Relaxed structures: Fm-3m Pt(100) on P4/mmm MnAl(001)

1 cell of Pt(100) on 1 of MnAl(001), with [01-1] along [100]; the film is strained by +0.3% and +0.3% in the plane and −0.4% along its normal. The learned potential PET-MAD placed the film on the substrate, for up to three pairs of terminations. DFT then relaxed up to 6 Å on each side of the interface, with the rest of the substrate held and the rest of the film rigid, and the same atoms of each slab alone.

The interface (Al4Mn4Pt6), relaxed in r2SCAN+rVV10:
14
Lattice="2.7903 0 0 0 2.7903 0 0 0 38.4" pbc="T T F"
Al 1.395 1.395 7.311
Mn 0 0 9.071
Al 1.395 1.395 10.831
Mn 0 0 12.591
Al 1.395 1.395 14.351
Mn 2.789 2.788 16.064
Al 1.392 1.391 17.783
Mn 2.784 2.784 19.689
Pt 1.387 1.387 21.464
Pt 2.78 2.78 23.474
Pt 1.384 1.383 25.421
Pt 2.779 2.778 27.355
Pt 1.384 1.382 29.307
Pt 2.78 2.78 31.211

The strained slab of Fm-3m Pt(100) alone (Pt6), relaxed in r2SCAN+rVV10:
6
Lattice="2.7903 0 0 0 2.7903 0 0 0 23.04" pbc="T T F"
Pt 1.38 1.375 6.702
Pt 2.776 2.771 8.62
Pt 1.381 1.375 10.559
Pt 2.776 2.77 12.493
Pt 1.382 1.374 14.446
Pt 2.778 2.772 16.35

The interface (Al4Mn4Pt6), relaxed in r2SCAN+rVV10:
14
Lattice="2.7903 0 0 0 2.7903 0 0 0 38.4" pbc="T T F"
Mn 0 0 7.306
Al 1.395 1.395 9.066
Mn 0 0 10.826
Al 1.395 1.395 12.587
Mn 0 0 14.347
Al 1.395 1.395 16.107
Mn 0 0 17.867
Al 1.395 1.395 19.627
Pt 0.002 2.789 21.256
Pt 1.393 1.401 23.328
Pt 0.002 0.009 25.287
Pt 1.401 1.407 27.237
Pt 0.007 0.012 29.19
Pt 1.403 1.409 31.094
